Relaxed structures: P-3m1 MgBr2(0001) on I-42d CuAlS2(110)

10 cells of MgBr2(0001) on 3 of CuAlS2(110), with [1-100] along [1-11]; the film is strained by −2.9% and −4.8% in the plane and +3.0% along its normal. The learned potential PET-MAD placed the film on the substrate, for up to three pairs of terminations. DFT then relaxed up to 6 Å on each side of the interface, with the rest of the substrate held and the rest of the film rigid, and the same atoms of each slab alone.

The interface (30 Al, 60 Br, 30 Cu, 30 Mg and 60 S atoms), relaxed in r2SCAN+rVV10:
210
Lattice="6.4192 0 0 0.1767 18.2177 0 0 0 50.4" pbc="T T F"
S 5.421 5.329 6.971
S 3.34 11.401 6.971
S 1.259 17.474 6.971
S 3.221 2.352 7.344
S 1.14 8.424 7.344
S 5.478 14.497 7.344
Cu 2.865 0.174 7.882
Al 5.089 3.421 7.893
Cu 0.784 6.247 7.882
Al 3.008 9.493 7.893
Cu 5.122 12.319 7.882
Al 0.927 15.566 7.893
Cu 4.534 5.835 8.992
Cu 2.453 11.908 8.992
Cu 0.372 17.98 8.992
S 0.036 2.184 9.152
Al 2.129 3.019 9.173
S 2.254 5.283 9.244
S 4.375 8.257 9.152
Al 6.468 9.092 9.173
S 0.174 11.355 9.244
S 2.294 14.329 9.152
Al 4.387 15.164 9.173
S 4.512 17.428 9.244
Al 3.233 0.011 11.039
S 3.211 2.269 11.039
Cu 5.379 3.022 10.998
Al 1.153 6.083 11.039
S 1.13 8.342 11.039
Cu 3.298 9.095 10.998
Al 5.491 12.156 11.039
S 5.468 14.414 11.039
Cu 1.218 15.167 10.998
S 5.436 5.323 11.068
S 3.356 11.396 11.068
S 1.275 17.468 11.068
Al 0 0 12.911
S 6.427 2.257 12.936
Cu 2.169 3.036 12.911
S 2.205 5.334 12.887
Al 4.338 6.073 12.911
S 4.346 8.33 12.936
Cu 0.088 9.109 12.911
S 0.125 11.406 12.887
Al 2.257 12.145 12.911
S 2.265 14.402 12.936
Cu 4.427 15.181 12.911
S 4.463 17.479 12.887
Cu 3.21 0 14.777
S 3.246 2.297 14.802
Al 5.379 3.036 14.777
S 5.387 5.293 14.753
Cu 1.129 6.073 14.777
S 1.165 8.37 14.802
Al 3.298 9.109 14.777
S 3.306 11.366 14.753
Cu 5.467 12.145 14.777
S 5.503 14.442 14.802
Al 1.217 15.181 14.777
S 1.225 17.439 14.753
Cu 0 0 16.643
S 0.036 2.297 16.618
Al 2.169 3.036 16.643
Cu 4.338 6.073 16.643
S 4.375 8.37 16.618
Al 0.088 9.109 16.643
Cu 2.257 12.145 16.643
S 2.294 14.442 16.618
Al 4.427 15.181 16.643
S 2.177 5.293 16.668
S 6.515 11.366 16.668
S 4.434 17.439 16.668
Al 3.21 0 18.509
S 3.217 2.257 18.484
Cu 5.379 3.036 18.509
S 5.415 5.334 18.533
Al 1.129 6.073 18.509
S 1.137 8.33 18.484
Cu 3.298 9.109 18.509
S 3.334 11.406 18.533
Al 5.467 12.145 18.509
S 5.475 14.402 18.484
Cu 1.217 15.181 18.509
S 1.253 17.479 18.533
S 0.143 11.394 20.348
Al 0.02 0.008 20.375
S 6.417 2.266 20.386
Cu 2.175 3.013 20.419
S 2.224 5.325 20.352
Al 4.358 6.083 20.374
S 4.335 8.341 20.392
Cu 0.094 9.084 20.418
Al 2.276 12.152 20.375
S 2.249 14.41 20.392
Cu 4.425 15.161 20.412
S 4.481 17.472 20.353
Al 5.346 3.022 22.247
S 5.455 5.286 22.179
S 3.368 11.355 22.183
S 1.295 17.426 22.179
S 3.25 2.187 22.279
S 1.175 8.256 22.274
Al 3.271 9.091 22.261
S 5.5 14.327 22.269
Al 1.176 15.161 22.256
Cu 1.302 5.864 22.427
Cu 5.632 11.934 22.41
Cu 3.559 18.004 22.431
Al 1.887 3.422 23.547
Cu 6.108 0.168 23.597
Cu 4.028 6.24 23.601
Al 6.23 9.477 23.551
Cu 1.94 12.312 23.603
Al 4.137 15.54 23.556
S 6.426 2.361 24.084
S 4.351 8.429 24.102
S 2.248 14.5 24.102
S 2.2 5.354 24.439
S 6.525 11.419 24.419
S 4.469 17.472 24.433
Br 3.416 11.188 27.425
Br 0.117 5.679 27.528
Br 3.352 7.499 27.498
Br 0.18 9.329 27.458
Br 0.232 13.045 27.498
Br 3.462 14.857 27.527
Br 3.283 0.274 27.628
Br 0.092 2.054 27.625
Br 3.327 3.856 27.58
Br 0.26 16.673 27.554
Mg 1.222 7.517 29.047
Mg 4.452 9.348 28.997
Mg 1.284 11.178 28.99
Mg 4.508 12.996 29.029
Mg 1.189 3.886 29.128
Mg 4.419 5.705 29.088
Mg 1.313 14.83 29.081
Mg 4.547 16.647 29.118
Mg 1.163 0.245 29.171
Mg 4.38 2.067 29.182
Br 5.565 11.157 30.549
Br 2.282 5.727 30.64
Br 5.511 7.551 30.599
Br 2.328 9.361 30.56
Br 2.379 12.969 30.582
Br 5.598 14.792 30.631
Br 5.447 0.226 30.709
Br 2.243 2.078 30.719
Br 5.476 3.91 30.686
Br 2.406 16.611 30.673
Br 3.327 0.23 33.943
Br 0.135 2.051 33.943
Br 3.362 3.873 33.943
Br 0.171 5.695 33.943
Br 3.398 7.517 33.943
Br 0.206 9.338 33.943
Br 3.433 11.16 33.943
Br 0.241 12.982 33.943
Br 3.469 14.804 33.943
Br 0.277 16.626 33.943
Mg 1.192 0.228 35.493
Mg 4.42 2.049 35.493
Mg 1.228 3.871 35.493
Mg 4.455 5.693 35.493
Mg 1.263 7.515 35.493
Mg 4.49 9.336 35.493
Mg 1.298 11.158 35.493
Mg 4.526 12.98 35.493
Mg 1.334 14.802 35.493
Mg 4.561 16.624 35.493
Br 5.476 0.224 37.043
Br 2.284 2.046 37.043
Br 5.512 3.868 37.043
Br 2.32 5.689 37.043
Br 5.547 7.511 37.043
Br 2.355 9.333 37.043
Br 5.582 11.155 37.043
Br 2.39 12.976 37.043
Br 5.618 14.798 37.043
Br 2.426 16.62 37.043
Br 3.341 0.217 40.353
Br 0.149 2.039 40.353
Br 3.376 3.86 40.353
Br 0.184 5.682 40.353
Br 3.411 7.504 40.353
Br 0.219 9.326 40.353
Br 3.447 11.148 40.353
Br 0.255 12.969 40.353
Br 3.482 14.791 40.353
Br 0.29 16.613 40.353
Mg 1.205 0.214 41.902
Mg 4.432 2.036 41.902
Mg 1.24 3.858 41.902
Mg 4.467 5.679 41.902
Mg 1.275 7.501 41.902
Mg 4.503 9.323 41.902
Mg 1.311 11.145 41.902
Mg 4.538 12.967 41.902
Mg 1.346 14.788 41.902
Mg 4.573 16.61 41.902
Br 5.493 0.21 43.46
Br 2.301 2.032 43.46
Br 5.528 3.854 43.46
Br 2.336 5.675 43.46
Br 5.563 7.497 43.46
Br 2.371 9.319 43.46
Br 5.599 11.141 43.46
Br 2.407 12.962 43.46
Br 5.634 14.784 43.46
Br 2.442 16.606 43.46

The strained slab of P-3m1 MgBr2(0001) alone (60 Br and 30 Mg atoms), relaxed in r2SCAN+rVV10:
90
Lattice="6.4192 0 0 0.1767 18.2177 0 0 0 30.24" pbc="T T F"
Br 3.293 0.249 7.161
Br 0.1 2.071 7.16
Br 3.328 3.892 7.16
Br 0.136 5.715 7.159
Br 3.363 7.535 7.16
Br 0.167 9.357 7.16
Br 3.396 11.179 7.161
Br 0.204 13 7.16
Br 3.433 14.821 7.161
Br 0.241 16.644 7.161
Mg 1.158 0.247 8.716
Mg 4.385 2.068 8.715
Mg 1.193 3.89 8.716
Mg 4.42 5.712 8.715
Mg 1.227 7.535 8.715
Mg 4.453 9.356 8.716
Mg 1.261 11.178 8.717
Mg 4.489 12.998 8.717
Mg 1.297 14.82 8.716
Mg 4.525 16.643 8.715
Br 5.446 0.24 10.264
Br 2.254 2.064 10.264
Br 5.481 3.886 10.264
Br 2.289 5.708 10.265
Br 5.515 7.529 10.264
Br 2.321 9.351 10.266
Br 5.55 11.171 10.265
Br 2.357 12.993 10.266
Br 5.585 14.815 10.265
Br 2.393 16.636 10.264
Br 3.32 0.233 13.564
Br 0.128 2.054 13.564
Br 3.355 3.876 13.564
Br 0.163 5.698 13.564
Br 3.39 7.52 13.564
Br 0.199 9.341 13.564
Br 3.426 11.163 13.564
Br 0.234 12.985 13.564
Br 3.461 14.807 13.564
Br 0.269 16.629 13.564
Mg 1.185 0.231 15.113
Mg 4.412 2.052 15.113
Mg 1.22 3.874 15.113
Mg 4.448 5.696 15.113
Mg 1.256 7.518 15.113
Mg 4.483 9.339 15.113
Mg 1.291 11.161 15.113
Mg 4.519 12.983 15.113
Mg 1.327 14.805 15.113
Mg 4.554 16.627 15.113
Br 5.469 0.227 16.663
Br 2.277 2.049 16.663
Br 5.505 3.87 16.663
Br 2.313 5.692 16.663
Br 5.54 7.514 16.663
Br 2.348 9.336 16.663
Br 5.575 11.158 16.663
Br 2.383 12.979 16.663
Br 5.611 14.801 16.663
Br 2.419 16.623 16.663
Br 3.333 0.22 19.973
Br 0.141 2.042 19.973
Br 3.369 3.863 19.973
Br 0.177 5.685 19.973
Br 3.404 7.507 19.973
Br 0.212 9.329 19.973
Br 3.439 11.15 19.973
Br 0.247 12.972 19.973
Br 3.475 14.794 19.973
Br 0.283 16.616 19.973
Mg 1.197 0.217 21.523
Mg 4.425 2.039 21.523
Mg 1.233 3.861 21.523
Mg 4.46 5.682 21.523
Mg 1.268 7.504 21.523
Mg 4.495 9.326 21.523
Mg 1.303 11.148 21.523
Mg 4.531 12.97 21.523
Mg 1.339 14.791 21.523
Mg 4.566 16.613 21.523
Br 5.485 0.213 23.081
Br 2.293 2.035 23.081
Br 5.521 3.857 23.081
Br 2.329 5.678 23.081
Br 5.556 7.5 23.081
Br 2.364 9.322 23.081
Br 5.591 11.144 23.081
Br 2.399 12.965 23.081
Br 5.627 14.787 23.081
Br 2.435 16.609 23.081
